Relaxed surfaces of Ag3Hg (Amm2)

Miller indices refer to the conventional cell with roughly a = 9.7 Å, b = 8.9 Å, c = 5.1 Å. A slab's termination, or an adsorbate's site, needn't be the most stable one. Unless it was free, the lattice is the bulk crystal's, which may come from another functional.

A (100) slab (9 Ag and 3 Hg atoms), relaxed in r2SCAN with the first 6 atoms held:
12
Lattice="5.1038 0 0 -2.5411 4.4263 0 0 0 21.659" pbc="T T F"
Hg 2.546 4.397 5.596
Ag 2.57 1.46 6.013
Ag -0.014 2.956 6.013
Ag 3.392 0.009 8.414
Hg 0.868 1.5 8.443
Ag -1.681 2.946 8.414
Ag 2.599 1.505 10.84
Ag 0.011 3.003 10.84
Ag 2.562 4.426 10.785
Ag 3.435 0.052 13.165
Ag -1.665 3.005 13.165
Hg 0.889 1.535 13.455

A (100) slab with S added as an adsorbate (27 Ag, 9 Hg and 1 S atoms), relaxed in r2SCAN with the first 18 atoms held:
37
Lattice="-7.6449 4.4263 0 -0.0217 -8.8526 0 0 0 21.659" pbc="T T F"
Hg -6.788 -2.909 5.734
Hg -1.684 -2.909 5.734
Hg -4.225 1.517 5.734
Ag -1.695 -5.876 5.999
Ag -4.252 -4.396 5.999
Ag -4.236 -1.45 5.999
Ag -6.793 0.03 5.999
Ag -1.69 0.03 5.999
Ag -6.777 2.976 5.999
Ag -2.522 -7.363 8.347
Ag -5.13 -5.853 8.347
Ag -0.026 -5.853 8.347
Ag -2.573 -4.444 8.347
Ag -5.063 -2.937 8.347
Ag -2.567 -1.427 8.347
Ag -5.114 -0.017 8.347
Ag -0.01 -0.017 8.347
Ag -7.604 1.489 8.347
Hg -1.712 -2.956 10.677
Hg -6.804 -2.936 10.667
Hg -4.256 1.464 10.742
Ag -1.725 -5.911 10.842
Ag -4.268 -4.44 10.842
Ag -4.261 -1.452 10.81
Ag -6.783 0.008 10.81
Ag -1.706 0.019 10.819
Ag -6.779 2.956 10.819
Ag -0.022 -2.986 13.14
Ag -2.579 -1.506 13.14
Ag -2.503 -7.414 13.209
Ag -5.184 -5.862 13.209
Ag -0.024 -5.935 13.164
Ag -5.135 -2.976 13.164
Hg -2.539 -4.385 13.644
Hg -0.016 -0.027 13.56
Hg -5.333 -0.396 14.182
S -4.166 1.619 15.015

A (100) slab with S added as an adsorbate (27 Ag, 9 Hg and 1 S atoms), relaxed in r2SCAN with the first 18 atoms held:
37
Lattice="-7.6449 4.4263 0 -0.0217 -8.8526 0 0 0 21.659" pbc="T T F"
Hg -6.788 -2.909 5.734
Hg -1.684 -2.909 5.734
Hg -4.225 1.517 5.734
Ag -1.695 -5.876 5.999
Ag -4.252 -4.396 5.999
Ag -4.236 -1.45 5.999
Ag -6.793 0.03 5.999
Ag -1.69 0.03 5.999
Ag -6.777 2.976 5.999
Ag -2.522 -7.363 8.347
Ag -5.13 -5.853 8.347
Ag -0.026 -5.853 8.347
Ag -2.573 -4.444 8.347
Ag -5.063 -2.937 8.347
Ag -2.567 -1.427 8.347
Ag -5.114 -0.017 8.347
Ag -0.01 -0.017 8.347
Ag -7.604 1.489 8.347
Hg -1.726 -2.997 10.728
Hg -6.845 -2.938 10.714
Ag -4.257 -1.468 10.742
Hg -4.222 1.491 10.691
Ag -1.726 -5.895 10.781
Ag -4.257 -4.425 10.782
Ag -6.805 0.001 10.786
Ag -1.699 -0.01 10.813
Ag -6.798 2.946 10.761
Ag -5.143 -5.864 13.122
Ag -0.055 -2.953 13.127
Ag -5.152 -2.943 13.123
Ag -7.619 -1.466 13.134
Ag -2.66 1.427 13.13
Ag -2.611 -1.444 13.155
Hg -5.161 0.028 13.536
Hg -0.002 -0.095 13.646
Hg -2.798 -4.02 14.155
S -1.658 -6.09 14.922

A (100) slab with S added as an adsorbate (27 Ag, 9 Hg and 1 S atoms), relaxed in r2SCAN with the first 18 atoms held:
37
Lattice="-7.6449 4.4263 0 -0.0217 -8.8526 0 0 0 21.659" pbc="T T F"
Hg -6.788 -2.909 5.734
Hg -1.684 -2.909 5.734
Hg -4.225 1.517 5.734
Ag -1.695 -5.876 5.999
Ag -4.252 -4.396 5.999
Ag -4.236 -1.45 5.999
Ag -6.793 0.03 5.999
Ag -1.69 0.03 5.999
Ag -6.777 2.976 5.999
Ag -2.522 -7.363 8.347
Ag -5.13 -5.853 8.347
Ag -0.026 -5.853 8.347
Ag -2.573 -4.444 8.347
Ag -5.063 -2.937 8.347
Ag -2.567 -1.427 8.347
Ag -5.114 -0.017 8.347
Ag -0.01 -0.017 8.347
Ag -7.604 1.489 8.347
Hg -6.868 -2.964 10.736
Hg -1.707 -2.961 10.707
Hg -4.25 1.473 10.697
Ag -1.728 -5.892 10.787
Ag -4.265 -4.435 10.779
Ag -4.254 -1.486 10.763
Ag -6.814 -0.009 10.805
Ag -1.699 -0.007 10.792
Ag -6.816 2.965 10.776
Ag -5.154 -2.975 13.102
Ag -2.574 -1.464 13.131
Ag -2.709 1.464 13.106
Ag -5.137 2.964 13.143
Ag -0.017 -5.806 13.161
Ag -0.019 -2.972 13.161
Hg -5.132 -0.033 13.543
Hg -2.633 -4.312 13.736
Hg -7.531 4.039 14.104
S -1.062 -7.196 14.902

A (100) slab (27 Ag and 9 Hg atoms), relaxed in r2SCAN with the first 18 atoms held:
36
Lattice="-7.6449 4.4263 0 -0.0217 -8.8526 0 0 0 21.659" pbc="T T F"
Hg -6.788 -2.909 5.734
Hg -1.684 -2.909 5.734
Hg -4.225 1.517 5.734
Ag -1.695 -5.876 5.999
Ag -4.252 -4.396 5.999
Ag -4.236 -1.45 5.999
Ag -6.793 0.03 5.999
Ag -1.69 0.03 5.999
Ag -6.777 2.976 5.999
Ag -2.522 -7.363 8.347
Ag -5.13 -5.853 8.347
Ag -0.026 -5.853 8.347
Ag -2.573 -4.444 8.347
Ag -5.063 -2.937 8.347
Ag -2.567 -1.427 8.347
Ag -5.114 -0.017 8.347
Ag -0.01 -0.017 8.347
Ag -7.604 1.489 8.347
Hg -6.803 -2.929 10.694
Hg -1.699 -2.93 10.696
Hg -4.242 1.496 10.697
Ag -1.701 -5.868 10.816
Ag -4.249 -4.391 10.814
Ag -4.239 -1.442 10.814
Ag -6.79 0.034 10.816
Ag -1.684 0.035 10.815
Ag -6.782 2.986 10.817
Ag -2.532 -7.297 13.206
Ag -5.073 -5.823 13.208
Ag -5.075 -2.87 13.206
Ag -7.618 -1.399 13.206
Ag -2.512 -1.396 13.209
Ag -7.614 1.556 13.21
Hg -7.601 -4.303 13.699
Hg -2.497 -4.303 13.701
Hg -5.04 0.122 13.698
